Relaxed structures from a DFT study of an O vacancy near the interface of amorphous SiO2 on amorphous InGaZnO4 (model 2)

They can include metastable forms and reference structures, such as a clean host or a free molecule. Learned potentials proposed many of the starting structures, and made any amorphous part.

A periodic cell (Ga20In20O149Si35Zn20, charge +1, net moment 1 μB), relaxed in r2SCAN:
244
Lattice="11 0 0 0 11 0 0 0 26.7144" pbc="T T T"
O 4.774 3.219 0.007
In 0.019 9.058 0.042
In 8.444 5.835 0.107
O 3.539 9.081 0.132
Zn 9.059 1.195 0.246
O 7.017 1.502 0.188
Zn 10.774 3.549 0.623
O 7.267 4.003 0.578
O 6.724 6.944 0.729
O 6.825 9.517 0.912
Zn 5.92 0.202 0.961
O 9.776 10.568 0.985
Ga 2.578 10.528 1.097
Zn 2.71 7.577 1.235
O 9.766 7.825 1.278
Zn 2.408 2.555 1.733
O 4.001 6.253 1.694
O 4.267 0.057 1.803
O 9.607 2.432 1.821
O 1.487 9.185 1.828
O 1.081 4.082 2.028
O 9.138 5.357 2.105
O 1.664 0.853 2.163
In 8.529 9.258 2.255
Zn 10.617 0.735 2.45
Zn 10.762 6.599 2.35
In 7.958 3.473 2.603
In 5.78 6.664 2.584
O 3.554 3.308 3.027
O 1.543 6.84 2.963
In 2.892 5.246 3.185
O 6.677 2.036 3.403
O 7.526 7.667 3.445
Ga 4.642 10.284 3.472
O 9.022 10.841 3.541
Ga 1.703 8.597 3.641
O 6.828 5.097 3.666
O 3.614 8.769 3.713
In 0.128 3.589 3.801
Ga 8.563 6.022 3.843
O 6.444 10.221 3.78
Zn 4.889 2.406 4.044
Zn 2.01 0.807 4.223
O 0.266 1.63 4.308
Ga 7.461 0.694 4.426
O 9.229 4.093 4.418
O 4.52 6.266 4.403
O 10.133 6.786 4.434
O 3.94 0.631 4.517
O 1.007 10.01 4.649
O 1.611 4.627 5.115
Zn 6.959 8.702 5.11
Zn 10.164 0.082 5.164
Ga 5.799 5.172 5.35
Ga 3.818 7.731 5.43
O 4.642 3.663 5.625
O 1.893 7.774 5.566
O 8.714 1.365 5.67
O 5.102 9.037 5.99
Ga 2.855 3.593 6.129
In 0.319 6.328 6.113
O 6.755 6.794 6.14
O 8.425 9.564 6.062
O 6.244 0.981 6.31
O 2.519 1.768 6.351
In 9.125 3.297 6.431
O 7.099 4.252 6.424
Ga 1.213 9.447 6.479
In 4.365 0.114 6.572
O 4.13 6.633 6.974
O 0.053 10.91 6.971
O 9.624 5.358 7.099
Zn 7.947 0.436 7.294
Zn 6.235 2.708 7.319
Ga 7.829 5.831 7.296
O 2.779 9.896 7.324
Ga 0.994 1.419 7.372
O 0.009 2.974 7.356
Zn 5.634 7.791 7.506
O 10.998 8.294 7.497
Ga 9.2 8.852 7.514
O 2.831 4.076 7.935
O 8.157 2.329 8.144
O 1.258 6.131 8.157
Ga 3.155 5.971 8.333
O 8.382 7.466 8.443
Zn 0.815 4.245 8.523
O 4.505 0.597 8.728
O 8.568 10.18 8.725
Zn 3.461 2.417 8.942
O 7.276 5.292 9.021
O 1.68 1.402 9.091
O 5.457 3.008 9.056
O 5.532 8.695 9.135
In 3.635 9.728 9.248
Ga 0.846 7.754 9.251
O 2.768 7.737 9.573
O 4.354 5.756 9.736
Ga 8.638 2.757 9.833
Ga 8.857 6.098 9.771
Zn 10.189 10.502 9.793
Ga 5.774 4.605 9.864
In 7.331 8.905 10.125
O 0.8 9.506 10.057
O 9.895 1.427 10.315
O 9.416 4.376 10.337
O 10.611 6.861 10.365
Ga 0.688 1.968 10.508
O 1.138 3.804 10.488
In 5.252 1.244 10.773
O 3.673 2.636 10.945
O 7.392 2.124 11.112
Ga 3.83 7.019 11.087
O 8.098 7.096 11.162
O 3.713 10.612 11.204
O 9.118 9.605 11.342
Zn 10.945 5.024 11.418
O 6.423 10.458 11.374
Ga 2.752 3.96 11.702
O 6.028 4.667 11.693
In 1.749 10.1 11.9
In 8.248 0.396 11.959
O 0.863 0.992 12.019
O 2.881 5.743 12.018
O 5.423 7.603 11.979
In 9.85 7.821 12.294
O 2.917 8.367 12.361
Zn 6.763 3.21 12.727
In 6.899 6.246 12.653
In 4.831 9.487 12.679
O 0.067 6.099 12.999
O 5.628 1.766 13.139
O 1.805 3.577 13.194
Zn 1.879 6.989 13.204
O 0.29 8.991 13.336
O 7.877 4.478 13.727
O 8.363 7.241 13.812
In 1.055 1.775 13.943
O 8.34 0.447 13.952
O 10.244 3.196 13.995
O 1.932 10.811 14.081
O 5.026 10.533 14.375
Si 5.121 1.121 14.546
In 0.75 4.752 14.601
Si 0.754 9.867 14.646
Si 8.976 3.852 14.749
O 3.669 1.828 14.908
O 10.639 10.978 15.121
O 1.824 6.472 15.188
O 6.357 8.017 15.171
Si 9.008 10.77 15.225
Si 7.976 7.827 15.271
O 3.731 8.208 15.438
O 8.824 9.176 15.399
O 1.462 3.035 15.688
O 8.202 2.91 15.764
O 9.793 4.979 15.759
O 6.037 1.485 15.86
O 1.178 8.923 15.876
Si 3.025 2.755 16.067
Si 2.286 7.757 16.071
O 3.887 4.12 16.189
Si 5.122 7.921 16.256
O 8.284 6.883 16.549
O 8.41 0.426 16.562
Si 7.46 1.73 16.575
O 5.065 6.38 16.749
Si 9.249 5.731 17.158
Si 4.638 4.951 17.357
O 2.948 1.952 17.453
O 2.538 7.569 17.645
O 5.975 4.244 17.844
O 7.415 2.189 18.122
O 8.502 4.655 18.067
O 10.417 6.364 18.076
O 0.633 0.839 18.367
Si 7.288 3.726 18.604
O 3.653 5.009 18.622
Si 1.929 1.817 18.686
O 1.352 3.242 19.186
Si 2.525 7.986 19.218
O 9.846 9.814 19.268
O 2.936 9.524 19.456
Si 10.8 0.115 19.571
Si 10.78 6.622 19.669
O 1.056 7.601 19.738
O 2.875 1.151 19.82
O 3.585 7.133 20.07
O 7.246 3.82 20.2
Si 3.766 5.535 20.155
O 9.854 1.19 20.35
O 0.068 5.19 20.384
O 9.625 7.471 20.435
Si 2.544 10.719 20.489
Si 1.208 4.038 20.595
Si 9.253 9.043 20.616
O 0.945 10.645 20.63
O 5.2 5.303 20.797
O 2.594 4.791 20.972
O 7.665 9.117 20.976
Si 6.415 4.468 21.432
O 0.943 2.921 21.741
Si 9.367 0.645 21.811
O 9.807 10.032 21.835
O 7.748 0.597 21.936
O 3.212 10.675 21.929
Si 7.216 10.068 22.247
O 5.785 3.265 22.297
O 7.32 5.464 22.291
O 5.626 9.929 22.329
O 10.046 1.56 22.947
Si 4.377 10.664 23.029
Si 0.472 2.312 23.164
O 9.635 5.037 23.407
O 8.783 7.438 23.354
O 4.885 1.115 23.518
Si 8.258 5.904 23.534
Si 5.292 2.659 23.686
O 7.837 9.771 23.723
O 1.397 1.265 24.021
O 3.939 3.402 24.237
O 0.497 3.526 24.214
O 0.959 6.046 24.297
O 3.808 9.883 24.312
Si 8.872 8.697 24.375
Si 10.794 4.933 24.503
O 6.463 2.888 24.795
O 3.263 7.328 24.839
O 10.321 9.186 24.818
O 7.583 5.665 24.952
Si 2.07 6.393 25.42
O 5.605 8.408 25.441
Si 4.009 8.678 25.358
Si 1.22 1.296 25.651
Si 3.468 3.555 25.77
O 8.18 8.22 25.794
O 2.733 4.976 25.977
O 10.261 4.935 26.058
O 10.806 1.871 26.194
O 2.399 2.372 26.284
O 1.544 10.835 26.265
Si 6.388 2.964 26.418
Si 6.755 8.296 26.543
O 1.323 7.189 26.614

A periodic cell (Ga20In20O149Si35Zn20), relaxed in r2SCAN:
244
Lattice="11 0 0 0 11 0 0 0 26.7144" pbc="T T T"
O 4.758 3.216 -0.003
In 8.411 5.817 0.111
In 0.002 9.058 0.073
O 3.523 9.086 0.148
O 6.992 1.486 0.179
Zn 9.039 1.188 0.254
Zn 10.743 3.546 0.637
O 7.246 3.986 0.572
O 6.702 6.935 0.738
O 6.814 9.513 0.923
Zn 5.908 0.2 0.996
O 9.757 10.569 1.004
Ga 2.557 10.538 1.114
Zn 2.692 7.58 1.252
O 9.745 7.83 1.303
O 3.982 6.249 1.692
O 4.247 0.061 1.817
O 9.567 2.425 1.812
Zn 2.379 2.557 1.75
O 1.461 9.192 1.832
O 1.047 4.079 2.041
O 9.103 5.347 2.105
O 1.645 0.857 2.179
In 8.506 9.257 2.283
Zn 10.732 6.59 2.369
Zn 10.588 0.743 2.472
In 7.926 3.46 2.615
In 5.756 6.653 2.597
O 3.554 3.322 3.004
O 1.525 6.843 2.953
In 2.873 5.249 3.196
O 6.641 2.027 3.413
O 7.501 7.656 3.457
Ga 4.614 10.283 3.487
Ga 1.668 8.599 3.65
O 8.984 10.846 3.557
O 6.797 5.083 3.678
O 3.58 8.77 3.703
In 0.101 3.603 3.826
O 6.418 10.218 3.781
Ga 8.531 6.003 3.856
Zn 4.853 2.413 4.064
Zn 1.975 0.821 4.268
O 0.219 1.635 4.298
O 9.189 4.078 4.422
O 4.497 6.266 4.397
O 10.114 6.762 4.419
O 3.916 0.632 4.532
Ga 7.416 0.695 4.465
O 0.971 10.016 4.65
O 1.583 4.636 5.118
Zn 6.933 8.691 5.121
Zn 10.125 0.071 5.178
Ga 5.766 5.164 5.377
Ga 3.781 7.73 5.422
O 4.587 3.673 5.629
O 1.857 7.777 5.554
O 8.691 1.362 5.692
O 5.076 9.027 5.97
In 0.284 6.33 6.125
O 8.399 9.542 6.072
Ga 2.808 3.603 6.159
O 6.722 6.766 6.153
O 6.233 0.972 6.312
O 2.445 1.781 6.313
O 7.061 4.228 6.449
In 9.096 3.291 6.456
Ga 1.167 9.451 6.486
In 4.357 0.092 6.577
O 4.088 6.622 6.946
O 0.024 10.921 6.968
O 9.594 5.35 7.067
Zn 7.939 0.409 7.322
Ga 7.809 5.822 7.33
O 2.753 9.884 7.306
Ga 0.949 1.436 7.381
Zn 6.234 2.684 7.379
O 10.975 2.996 7.408
Zn 5.598 7.775 7.503
O 10.946 8.282 7.47
Ga 9.127 8.81 7.548
O 2.791 4.066 7.971
O 1.224 6.113 8.146
O 8.149 2.293 8.177
Ga 3.127 5.97 8.323
O 8.309 7.42 8.456
Zn 0.745 4.26 8.639
O 4.472 0.608 8.707
O 8.516 10.143 8.746
Zn 3.445 2.406 8.948
O 7.344 5.185 9.041
O 1.668 1.381 9.078
O 5.442 3.005 9.106
O 5.506 8.753 9.08
Ga 0.799 7.731 9.232
In 3.598 9.739 9.242
O 2.737 7.72 9.541
O 4.423 5.808 9.646
Ga 8.857 6.061 9.85
Zn 10.119 10.439 9.824
Ga 8.621 2.722 9.872
Ga 5.799 4.618 9.893
O 0.783 9.503 10.002
In 7.233 8.827 10.229
O 10.534 6.91 10.309
O 9.892 1.384 10.368
O 9.395 4.318 10.432
Ga 0.701 1.901 10.523
O 1.054 3.759 10.577
In 5.238 1.245 10.783
O 3.604 2.585 10.954
Ga 3.879 7.044 11.014
O 7.372 2.128 11.15
O 8.047 7.033 11.22
O 3.683 10.597 11.207
O 9.069 9.555 11.361
O 6.394 10.486 11.398
Ga 2.726 3.987 11.633
O 6.023 4.736 11.708
O 5.477 7.72 11.809
Zn 10.683 4.549 11.87
In 1.715 9.989 11.856
In 8.243 0.374 11.968
O 0.963 0.945 12.036
O 3.046 5.719 11.98
In 9.902 7.729 12.254
O 2.942 8.316 12.338
Zn 6.705 3.26 12.723
In 4.789 9.484 12.718
In 6.794 6.332 12.808
O 0.204 6.069 12.965
O 5.547 1.814 13.121
O 1.877 3.601 13.199
Zn 1.994 6.87 13.183
O 0.29 8.989 13.262
O 10.131 3.597 13.697
In 1.641 1.678 13.849
O 8.611 7.078 13.82
O 8.473 0.63 13.929
O 7.617 4.528 13.912
O 2.017 10.659 14.097
O 5.146 10.55 14.387
Si 5.192 1.138 14.549
In 0.768 4.728 14.647
Si 0.766 9.771 14.623
Si 8.924 3.998 14.704
O 6.362 7.612 14.794
O 3.677 1.766 14.964
Si 7.981 7.76 15.14
O 1.967 6.351 15.188
O 8.546 9.244 15.167
Si 9.01 10.778 15.168
O 10.644 10.801 15.179
O 3.821 8.161 15.337
O 1.473 2.944 15.649
O 8.451 2.868 15.725
O 6.131 1.619 15.797
O 9.79 5.041 15.769
O 1.212 8.767 15.792
Si 2.414 7.692 16.005
Si 3.024 2.734 16.125
O 3.878 4.083 16.196
Si 5.287 7.941 16.179
O 8.43 0.408 16.532
Si 7.577 1.771 16.521
O 8.328 7 16.535
O 5.072 6.348 16.665
Si 9.235 5.812 17.148
Si 4.644 4.971 17.323
O 2.948 1.938 17.506
O 2.62 7.583 17.602
O 5.929 4.194 17.863
O 8.435 4.764 18.047
O 7.515 2.243 18.066
O 10.415 6.387 18.089
O 0.629 0.841 18.393
Si 7.287 3.756 18.579
O 3.646 5.039 18.593
Si 1.917 1.815 18.731
O 1.346 3.249 19.204
Si 2.57 7.999 19.163
O 9.823 9.822 19.288
O 2.958 9.542 19.431
Si 10.794 0.106 19.586
Si 10.812 6.653 19.663
O 1.089 7.627 19.679
O 2.85 1.158 19.879
Si 3.783 5.553 20.123
O 3.597 7.15 20.065
O 7.258 3.811 20.185
O 9.867 1.193 20.374
O 0.104 5.226 20.394
O 9.672 7.489 20.469
Si 2.54 10.695 20.494
Si 1.228 4.063 20.605
Si 9.259 9.047 20.642
O 0.941 10.604 20.63
O 5.22 5.315 20.761
O 2.629 4.794 20.962
O 7.674 9.106 21.013
Si 6.423 4.472 21.406
Si 9.369 0.652 21.83
O 0.948 2.955 21.76
O 9.809 10.042 21.861
O 3.204 10.62 21.936
O 7.75 0.597 21.958
O 5.776 3.286 22.289
O 7.327 5.463 22.277
Si 7.221 10.066 22.271
O 5.631 9.928 22.355
O 10.043 1.582 22.959
Si 4.369 10.661 23.033
Si 0.471 2.332 23.175
O 9.628 5.035 23.415
O 8.773 7.436 23.369
O 4.854 1.132 23.479
Si 8.248 5.899 23.533
Si 5.273 2.671 23.67
O 7.838 9.773 23.75
O 1.391 1.276 24.026
O 3.923 3.41 24.233
O 0.497 3.538 24.233
O 0.943 6.059 24.306
O 3.814 9.906 24.338
Si 8.864 8.688 24.397
Si 10.783 4.941 24.517
O 6.443 2.875 24.786
O 3.244 7.348 24.841
O 10.312 9.173 24.844
O 7.563 5.652 24.945
Si 2.058 6.406 25.427
Si 3.997 8.69 25.375
O 5.591 8.405 25.456
Si 1.206 1.303 25.659
Si 3.451 3.56 25.767
O 8.164 8.202 25.808
O 2.727 4.987 25.971
O 10.242 4.94 26.067
O 10.787 1.872 26.194
O 2.379 2.386 26.285
O 1.535 10.845 26.273
Si 6.368 2.95 26.41
O 1.31 7.194 26.623
Si 6.74 8.29 26.559

A periodic cell (Ga20In20O149Si35Zn20, charge -1, net moment 1 μB), relaxed in r2SCAN:
244
Lattice="11 0 0 0 11 0 0 0 26.7144" pbc="T T T"
In 0.02 9.051 0.036
In 8.467 5.869 0.134
O 3.524 9.082 0.095
Zn 9.054 1.175 0.232
O 7.018 1.503 0.159
Zn 10.756 3.535 0.63
O 7.256 4.019 0.56
O 6.719 6.972 0.704
O 6.834 9.548 0.896
O 9.779 10.551 0.972
Zn 5.955 0.25 1.055
Ga 2.571 10.534 1.081
Zn 2.702 7.583 1.231
O 9.741 7.79 1.227
O 3.999 6.261 1.67
O 4.258 0.044 1.783
O 9.563 2.411 1.767
Zn 2.378 2.553 1.772
O 1.473 9.185 1.794
O 1.054 4.066 2.027
O 1.65 0.846 2.135
O 9.13 5.341 2.096
In 8.525 9.248 2.256
Zn 10.739 6.596 2.36
Zn 10.59 0.746 2.454
In 7.942 3.46 2.594
In 5.768 6.679 2.574
O 1.535 6.849 2.919
O 3.602 3.343 2.951
In 2.89 5.259 3.18
O 6.649 1.998 3.333
O 7.524 7.662 3.426
Ga 4.62 10.27 3.459
O 8.992 10.844 3.527
O 6.801 5.094 3.64
Ga 1.683 8.598 3.627
O 3.593 8.759 3.677
O 6.426 10.21 3.742
In 0.125 3.624 3.845
Ga 8.541 6.003 3.846
Zn 4.874 2.407 4.019
Zn 1.976 0.812 4.24
O 0.227 1.636 4.246
Ga 7.413 0.695 4.443
O 9.189 4.092 4.396
O 4.502 6.277 4.395
O 10.121 6.786 4.392
O 3.919 0.636 4.475
O 0.98 10.018 4.614
O 1.631 4.654 5.071
Zn 6.956 8.706 5.103
Zn 10.125 0.092 5.155
Ga 5.784 5.185 5.337
Ga 3.794 7.739 5.427
O 1.872 7.788 5.531
O 4.634 3.659 5.599
O 8.696 1.387 5.653
O 5.083 9.049 5.957
Ga 2.843 3.605 6.106
In 0.282 6.363 6.112
O 6.739 6.816 6.115
O 8.405 9.589 6.062
O 6.232 0.992 6.229
O 2.476 1.78 6.272
In 9.093 3.311 6.436
O 7.073 4.283 6.415
In 4.346 0.117 6.528
Ga 1.178 9.462 6.46
O 0.041 10.937 6.928
O 4.104 6.66 6.982
O 9.592 5.364 7.062
Zn 7.922 0.467 7.299
Zn 6.196 2.727 7.272
O 0.017 3.003 7.279
Ga 7.81 5.867 7.298
O 2.755 9.898 7.288
Ga 0.98 1.435 7.358
Zn 5.627 7.812 7.491
O 10.961 8.311 7.463
Ga 9.169 8.892 7.539
O 2.809 4.116 7.896
O 8.082 2.357 8.132
O 1.212 6.16 8.146
Ga 3.109 6.014 8.34
O 8.366 7.475 8.44
Zn 0.772 4.276 8.478
O 4.52 0.589 8.642
O 8.496 10.195 8.741
Zn 3.451 2.496 8.923
O 1.765 1.436 9.035
O 5.428 3.034 9.026
O 7.208 5.349 9.016
O 5.486 8.683 9.134
In 3.606 9.73 9.215
Ga 0.766 7.778 9.254
O 2.7 7.748 9.583
Ga 8.643 2.73 9.831
O 4.273 5.735 9.771
Ga 8.782 6.122 9.813
Ga 5.739 4.63 9.872
O 10.025 1.53 10.011
Zn 10.022 10.587 9.955
In 7.27 8.949 10.15
O 0.632 9.505 10.068
O 9.348 4.391 10.348
Ga 0.741 2.006 10.437
O 1.15 3.857 10.434
O 10.547 6.875 10.384
In 5.257 1.247 10.577
O 3.705 2.661 10.971
O 7.424 2.058 11.123
Ga 3.773 7.042 11.102
O 3.601 10.653 11.142
O 8.034 7.132 11.209
Zn 10.91 5.051 11.376
O 6.245 10.454 11.374
O 8.964 9.717 11.47
Ga 2.74 4.006 11.658
O 6.042 4.683 11.701
In 1.653 10.114 11.834
O 0.776 1.008 11.957
O 5.341 7.622 12.029
O 2.843 5.773 12.064
In 7.872 0.353 12.328
In 9.774 7.885 12.32
O 2.824 8.405 12.364
Zn 6.795 3.242 12.68
In 6.836 6.296 12.722
In 4.687 9.531 12.661
O 10.991 6.093 13.006
O 1.73 3.581 13.108
Zn 1.768 7.03 13.181
O 6.071 1.64 13.385
O 0.279 8.986 13.388
O 7.874 4.446 13.835
In 0.995 1.795 13.872
O 8.32 7.302 13.911
O 10.207 3.09 14.023
O 1.892 10.885 14.073
O 8.176 10.88 14.239
O 4.945 10.507 14.404
In 0.725 4.747 14.546
Si 5.261 1.048 14.668
Si 0.779 9.881 14.668
Si 8.956 3.742 14.808
O 3.872 1.922 14.885
O 1.785 6.471 15.18
O 10.628 10.898 15.232
Si 8.015 7.746 15.439
O 6.439 8.139 15.427
O 3.795 8.112 15.462
Si 9.055 10.52 15.495
O 1.551 3.058 15.609
O 8.212 2.741 15.811
O 9.831 4.829 15.826
O 9.021 8.936 15.84
O 1.299 8.96 15.881
Si 3.105 2.793 16.006
O 6.08 1.245 16.081
Si 2.32 7.721 16.052
O 3.939 4.173 16.209
Si 5.137 7.951 16.387
O 8.202 6.626 16.602
Si 7.522 1.581 16.706
O 8.516 0.312 16.79
O 5.143 6.41 16.905
Si 9.28 5.59 17.203
O 2.981 1.969 17.389
Si 4.727 4.94 17.391
O 2.533 7.5 17.638
O 6.082 4.201 17.8
O 10.428 6.323 18.079
O 7.452 2.106 18.236
O 8.627 4.503 18.174
O 0.665 0.846 18.326
Si 1.972 1.82 18.624
Si 7.333 3.657 18.646
O 3.769 4.92 18.682
O 1.396 3.236 19.163
Si 2.533 7.956 19.192
O 9.891 9.803 19.24
O 2.946 9.496 19.423
Si 10.832 0.119 19.527
O 2.921 1.132 19.744
Si 10.796 6.6 19.661
O 1.067 7.584 19.737
O 3.592 7.111 20.052
O 7.213 3.814 20.232
Si 3.797 5.521 20.182
O 9.878 1.189 20.305
O 0.089 5.169 20.383
O 9.644 7.463 20.42
Si 2.575 10.716 20.436
Si 1.234 4.018 20.578
Si 9.285 9.04 20.585
O 0.977 10.662 20.593
O 5.205 5.349 20.894
O 7.694 9.12 20.937
O 2.607 4.78 20.979
Si 6.411 4.464 21.472
O 0.968 2.889 21.71
Si 9.387 0.646 21.765
O 9.835 10.037 21.798
O 7.767 0.599 21.875
O 3.251 10.691 21.873
Si 7.239 10.073 22.206
O 5.767 3.244 22.298
O 7.337 5.439 22.326
O 5.65 9.928 22.292
O 10.051 1.565 22.905
Si 4.393 10.649 22.998
Si 0.484 2.301 23.141
O 8.777 7.452 23.335
O 9.661 5.057 23.397
O 4.901 1.089 23.52
Si 8.282 5.913 23.549
Si 5.286 2.642 23.693
O 7.868 9.795 23.677
O 1.397 1.25 23.996
O 3.927 3.374 24.228
O 0.509 3.524 24.174
O 3.795 9.843 24.246
O 0.987 6.033 24.276
Si 8.88 8.712 24.357
Si 10.815 4.929 24.498
O 6.465 2.898 24.782
O 3.292 7.305 24.819
O 10.336 9.179 24.793
O 7.622 5.684 24.97
Si 4.011 8.673 25.335
Si 2.09 6.385 25.408
O 5.612 8.44 25.416
Si 1.214 1.288 25.634
Si 3.461 3.535 25.767
O 8.17 8.266 25.765
O 10.278 4.926 26.043
O 2.742 4.964 25.962
O 10.793 1.864 26.15
O 1.543 10.827 26.234
O 2.388 2.362 26.258
Si 6.393 2.968 26.411
Si 6.754 8.33 26.532
O 1.334 7.191 26.581
O 4.774 3.203 26.7

A periodic cell (Ga20In20O149Si35Zn20), relaxed in r2SCAN:
244
Lattice="11 0 0 0 11 0 0 0 26.7144" pbc="T T T"
In 8.388 5.785 0.095
In 10.992 9.045 0.082
Zn 9.02 1.168 0.241
O 6.979 1.453 0.161
O 3.519 9.071 0.158
O 7.242 3.953 0.537
Zn 10.719 3.527 0.625
O 6.702 6.916 0.75
O 6.797 9.492 0.921
Zn 5.894 0.18 1.001
O 9.742 10.558 1.003
Ga 2.541 10.536 1.117
Zn 2.661 7.578 1.25
O 9.732 7.825 1.314
Zn 2.346 2.565 1.734
O 3.954 6.255 1.697
O 4.225 0.062 1.809
O 9.53 2.418 1.795
O 1.443 9.189 1.827
O 1.009 4.088 2.027
O 9.068 5.338 2.1
O 1.62 0.863 2.169
In 8.488 9.242 2.282
Zn 10.702 6.565 2.365
Zn 10.559 0.742 2.457
In 7.885 3.446 2.592
In 5.716 6.673 2.601
O 3.528 3.34 2.971
O 1.483 6.846 2.953
In 2.834 5.257 3.198
O 6.593 2.009 3.369
O 7.462 7.652 3.468
Ga 4.556 10.279 3.479
O 8.932 10.835 3.549
O 6.743 5.077 3.65
Ga 1.625 8.602 3.651
O 3.531 8.77 3.724
In 0.054 3.625 3.809
Ga 8.482 5.994 3.842
O 6.356 10.199 3.774
Zn 4.808 2.409 4.03
Zn 1.912 0.846 4.275
O 0.155 1.653 4.26
Ga 7.354 0.678 4.437
O 9.135 4.08 4.41
O 4.431 6.273 4.421
O 10.06 6.744 4.432
O 3.852 0.641 4.506
O 0.911 10.03 4.627
O 1.535 4.654 5.089
Zn 6.869 8.688 5.13
Zn 10.081 0.111 5.16
Ga 5.718 5.154 5.338
Ga 3.715 7.731 5.465
O 4.554 3.659 5.601
O 1.788 7.796 5.552
O 8.62 1.357 5.657
O 5.024 9.026 5.995
Ga 2.757 3.632 6.149
In 0.246 6.348 6.12
O 6.632 6.743 6.135
O 8.3 9.584 6.098
O 6.162 0.981 6.249
O 2.359 1.812 6.298
In 9.021 3.258 6.418
O 7.03 4.233 6.415
In 4.287 0.095 6.531
Ga 1.085 9.498 6.471
O 10.977 10.986 6.942
O 3.965 6.677 7.03
O 9.54 5.324 7.128
Zn 7.848 0.403 7.291
Zn 6.143 2.699 7.285
Ga 7.721 5.804 7.325
O 2.681 9.899 7.282
Ga 0.885 1.498 7.429
O 10.88 3.032 7.412
O 10.86 8.33 7.437
Zn 5.547 7.751 7.518
Ga 9.044 8.846 7.568
O 2.802 4.127 7.911
O 8.039 2.283 8.143
O 1.054 6.104 8.178
Ga 2.962 5.966 8.37
O 8.181 7.421 8.354
O 4.42 0.612 8.612
Zn 10.96 4.53 8.647
O 8.376 10.141 8.777
Zn 3.334 2.526 8.894
O 5.39 3.066 9.019
O 1.664 1.452 9.102
O 7.186 5.244 9.071
O 5.391 8.695 9.117
Ga 0.654 7.829 9.217
In 3.529 9.721 9.196
O 2.561 7.749 9.537
Ga 8.594 2.702 9.825
O 4.186 5.788 9.799
Ga 8.697 6.185 9.813
Ga 5.643 4.654 9.921
O 0.505 9.589 10.024
Zn 9.841 10.593 10.013
O 9.49 4.393 10.149
O 9.965 1.521 10.181
O 10.309 7.088 10.216
In 7.072 8.986 10.26
In 5.259 1.331 10.456
Ga 0.697 2.003 10.54
O 3.686 2.643 10.875
O 1.05 3.803 10.899
O 7.348 2.155 11.113
Ga 3.683 7.088 11.128
O 3.492 10.585 11.095
O 7.854 7.143 11.163
O 6.1 10.609 11.308
O 8.741 9.753 11.509
Ga 2.745 3.902 11.727
O 5.895 4.748 11.764
In 1.551 10.117 11.753
Zn 10.573 4.675 11.911
O 5.255 7.814 12.006
O 0.933 1.123 12.128
O 2.97 5.695 12.209
In 9.685 7.96 12.214
O 2.662 8.258 12.268
In 7.62 0.384 12.458
Zn 6.905 3.377 12.675
O 10.77 6.302 12.829
In 6.703 6.417 12.768
In 4.35 9.622 12.821
Zn 1.496 6.938 13.167
O 0.257 9.097 13.265
O 6.165 1.831 13.488
O 2.676 3.491 13.517
O 10.322 3.489 13.617
O 8.026 4.727 13.571
O 8.223 7.525 13.794
O 2.423 10.452 13.828
O 8.979 0.731 13.862
In 0.985 2.178 13.886
In 3.742 5.176 14.212
O 5.621 10.468 14.194
Si 1.096 9.824 14.483
Si 9.157 4.106 14.595
Si 5.601 0.985 14.763
O 0.136 0.014 15.047
O 2.164 6.403 15.057
O 4.129 1.486 15.224
Si 9.499 10.964 15.154
Si 8.13 8.072 15.31
O 8.864 9.493 15.312
O 8.317 3.023 15.463
O 3.984 8.165 15.514
Si 5.215 7.105 15.572
O 6.521 8.022 15.588
O 1.379 8.822 15.715
O 1.616 2.413 15.757
O 9.815 5.059 15.752
Si 2.479 7.687 16.002
O 6.577 1.172 16.059
Si 3.156 2.393 16.126
O 3.893 3.928 16.163
O 9.156 0.752 16.515
Si 7.978 1.849 16.514
O 8.763 7.246 16.529
O 5.146 6.132 16.864
Si 9.347 5.854 17.09
Si 4.65 4.686 17.419
O 2.586 7.497 17.593
O 3.171 1.929 17.668
O 5.906 3.851 17.916
O 8.212 5.055 17.92
O 7.979 2.408 18.029
O 10.512 6.203 18.155
O 0.747 0.78 18.411
Si 7.397 3.814 18.548
O 3.632 4.861 18.631
Si 2.023 1.764 18.783
Si 2.586 7.919 19.157
O 1.41 3.184 19.258
O 9.859 9.78 19.272
O 2.992 9.46 19.419
Si 10.859 0.05 19.569
Si 10.854 6.561 19.706
O 1.134 7.538 19.73
O 2.889 1.078 19.974
O 3.652 7.057 19.997
Si 3.805 5.465 20.134
O 7.383 3.86 20.158
O 9.943 1.142 20.364
O 0.138 5.156 20.485
O 9.707 7.436 20.464
Si 2.565 10.592 20.512
Si 9.298 8.998 20.627
O 0.968 10.488 20.624
Si 1.27 3.998 20.65
O 5.269 5.248 20.706
O 2.666 4.749 21.019
O 7.708 9.057 20.992
Si 6.491 4.456 21.378
Si 9.406 0.604 21.806
O 0.995 2.886 21.793
O 7.783 0.553 21.907
O 9.833 9.992 21.854
O 3.207 10.453 21.96
Si 7.253 10.029 22.243
O 5.849 3.265 22.258
O 7.336 5.484 22.261
O 5.663 9.891 22.339
O 10.048 1.537 22.953
Si 4.396 10.615 23.019
Si 0.471 2.286 23.191
O 4.846 1.121 23.374
O 9.617 5.003 23.412
O 8.803 7.418 23.38
Si 8.253 5.89 23.528
Si 5.29 2.644 23.62
O 7.854 9.755 23.734
O 1.39 1.237 24.04
O 3.942 3.384 24.196
O 0.479 3.503 24.239
O 0.934 6.03 24.297
Si 8.872 8.676 24.401
O 3.88 9.928 24.377
Si 10.775 4.914 24.511
O 6.447 2.821 24.756
O 3.214 7.367 24.822
O 7.545 5.64 24.929
O 10.314 9.171 24.855
Si 2.051 6.395 25.411
Si 3.997 8.68 25.385
O 5.581 8.347 25.465
Si 1.205 1.284 25.667
Si 3.458 3.543 25.73
O 8.159 8.189 25.806
O 2.748 4.979 25.931
O 10.227 4.924 26.059
O 10.783 1.849 26.202
O 2.376 2.382 26.268
O 1.532 10.826 26.276
Si 6.364 2.913 26.378
O 1.298 7.167 26.615
Si 6.736 8.264 26.561
O 4.759 3.194 26.678
